Relaxed surfaces of InAu3Pt4 (P4/mmm)

Miller indices refer to the conventional cell with roughly a = 4.1 Å, c = 7.9 Å. A slab's termination, or an adsorbate's site, needn't be the most stable one. Unless it was free, the lattice is the bulk crystal's, which may come from another functional.

A (112) slab (12 Au, 4 In and 16 Pt atoms), relaxed in RPBE:
32
Lattice="5.897 0 0 0 9.9357 0 0 0 21.4702" pbc="T T F"
Au 0 8.025 6.968
In 2.948 8.008 7.027
Au 0 3.042 7.131
Au 2.948 3.063 7.181
Pt 1.446 5.523 7.246
Pt 4.451 5.523 7.246
Pt 1.479 0.512 7.274
Pt 4.418 0.512 7.274
In 0 6.418 9.506
Au 2.948 6.39 9.524
Pt 1.476 8.841 9.535
Pt 4.421 8.841 9.535
Au 0 1.431 9.567
Au 2.948 1.43 9.566
Pt 1.47 3.906 9.62
Pt 4.427 3.906 9.62
Pt 1.473 2.28 11.935
Pt 4.424 2.28 11.935
Au 0 4.732 11.946
Pt 1.479 7.216 11.851
Pt 4.418 7.216 11.851
Au 0 9.692 11.904
Au 2.948 9.69 11.903
In 2.948 4.704 11.964
Pt 1.469 0.674 14.196
Pt 4.428 0.674 14.196
Pt 1.502 5.599 14.225
Pt 4.395 5.599 14.225
Au 0 8.059 14.289
Au 2.948 8.079 14.339
In 0 3.114 14.443
Au 2.948 3.097 14.502

A (112) slab with O added as an adsorbate (12 Au, 4 In, 1 O and 16 Pt atoms), relaxed in RPBE with the first 16 atoms held:
33
Lattice="5.897 0 0 0 9.9357 0 0 0 21.4702" pbc="T T F"
Au 0 8.025 5.718
In 2.948 8.008 5.777
Au 0 3.042 5.881
Au 2.948 3.063 5.931
Pt 1.479 0.512 6.024
Pt 4.418 0.512 6.024
Pt 1.446 5.523 5.996
Pt 4.451 5.523 5.996
Au 0 1.431 8.317
Au 2.948 1.43 8.316
In 0 6.418 8.256
Au 2.948 6.39 8.274
Pt 1.476 8.841 8.285
Pt 4.421 8.841 8.285
Pt 1.47 3.906 8.37
Pt 4.427 3.906 8.37
Pt 1.485 7.225 10.583
Pt 4.413 7.225 10.583
Pt 1.447 2.281 10.739
Pt 4.45 2.281 10.739
In 2.949 4.694 10.675
Au 0 4.763 10.68
Au 0 9.696 10.668
Au 2.949 9.701 10.657
Pt 1.584 0.535 12.998
Pt 4.313 0.535 12.998
Pt 1.553 5.576 12.974
Pt 4.344 5.577 12.974
Au 0 7.957 12.991
Au 2.949 7.985 13.064
Au 2.949 3.053 13.175
In 0 3.335 13.271
O 0 1.304 14.049

A (112) slab with O added as an adsorbate (12 Au, 4 In, 1 O and 16 Pt atoms), relaxed in RPBE with the first 16 atoms held:
33
Lattice="5.897 0 0 0 9.9357 0 0 0 21.4702" pbc="T T F"
Au 0 8.025 5.718
In 2.948 8.008 5.777
Au 0 3.042 5.881
Au 2.948 3.063 5.931
Pt 1.479 0.512 6.024
Pt 4.418 0.512 6.024
Pt 1.446 5.523 5.996
Pt 4.451 5.523 5.996
Au 0 1.431 8.317
Au 2.948 1.43 8.316
In 0 6.418 8.256
Au 2.948 6.39 8.274
Pt 1.476 8.841 8.285
Pt 4.421 8.841 8.285
Pt 1.47 3.906 8.37
Pt 4.427 3.906 8.37
Pt 1.475 7.191 10.617
Pt 4.422 7.191 10.617
Au 0 9.698 10.641
Au 2.948 9.659 10.6
Pt 1.473 2.287 10.697
Pt 4.424 2.287 10.697
In 2.948 4.718 10.698
Au 0 4.713 10.757
Pt 1.546 0.576 12.933
Pt 4.351 0.576 12.933
Au 0 8.094 13.041
Pt 1.584 5.669 13.076
Pt 4.313 5.669 13.076
Au 2.948 8.094 13.082
In 0 2.769 13.235
Au 2.948 3.084 13.161
O 0 4.765 14.061

A (112) slab with OH added as an adsorbate (12 Au, 1 H, 4 In, 1 O and 16 Pt atoms), relaxed in RPBE with the first 16 atoms held:
34
Lattice="5.897 0 0 0 9.9357 0 0 0 21.4702" pbc="T T F"
Au 0 8.025 5.718
In 2.948 8.008 5.777
Au 0 3.042 5.881
Au 2.948 3.063 5.931
Pt 1.479 0.512 6.024
Pt 4.418 0.512 6.024
Pt 1.446 5.523 5.996
Pt 4.451 5.523 5.996
Au 0 1.431 8.317
Au 2.948 1.43 8.316
In 0 6.418 8.256
Au 2.948 6.39 8.274
Pt 1.476 8.841 8.285
Pt 4.421 8.841 8.285
Pt 1.47 3.906 8.37
Pt 4.427 3.906 8.37
Pt 1.446 7.218 10.583
Au 2.946 9.66 10.638
Au 5.868 9.678 10.647
Pt 1.458 2.248 10.662
Pt 4.425 2.279 10.705
Au 0.014 4.69 10.738
In 2.969 4.707 10.678
Pt 4.393 7.165 10.659
Pt 1.46 0.622 12.942
Pt 1.565 5.67 12.901
Pt 4.385 0.665 12.953
Pt 4.45 5.663 12.996
Au 2.819 3.085 13.1
Au 0.015 8.1 13.068
Au 2.955 8.117 13.124
In 5.866 2.988 13.315
O 5.024 4.381 14.82
H 5.727 4.912 15.242

A (112) slab with OH added as an adsorbate (12 Au, 1 H, 4 In, 1 O and 16 Pt atoms), relaxed in RPBE with the first 16 atoms held:
34
Lattice="5.897 0 0 0 9.9357 0 0 0 21.4702" pbc="T T F"
Au 0 8.025 5.718
In 2.948 8.008 5.777
Au 0 3.042 5.881
Au 2.948 3.063 5.931
Pt 1.479 0.512 6.024
Pt 4.418 0.512 6.024
Pt 1.446 5.523 5.996
Pt 4.451 5.523 5.996
Au 0 1.431 8.317
Au 2.948 1.43 8.316
In 0 6.418 8.256
Au 2.948 6.39 8.274
Pt 1.476 8.841 8.285
Pt 4.421 8.841 8.285
Pt 1.47 3.906 8.37
Pt 4.427 3.906 8.37
Pt 1.475 7.16 10.604
Pt 4.422 7.16 10.604
Au 0 9.629 10.617
Au 2.948 9.675 10.607
Pt 1.452 2.261 10.668
Pt 4.445 2.261 10.668
In 2.948 4.697 10.726
Au 0 4.722 10.806
Pt 1.426 0.523 12.911
Pt 4.471 0.523 12.911
Au 0 7.93 13.04
Au 2.948 8.06 12.975
Au 2.948 2.845 13.103
Pt 1.467 5.415 13.105
Pt 4.43 5.415 13.105
In 0 2.942 13.238
O 2.948 5.469 14.726
H 2.948 6.394 15.04
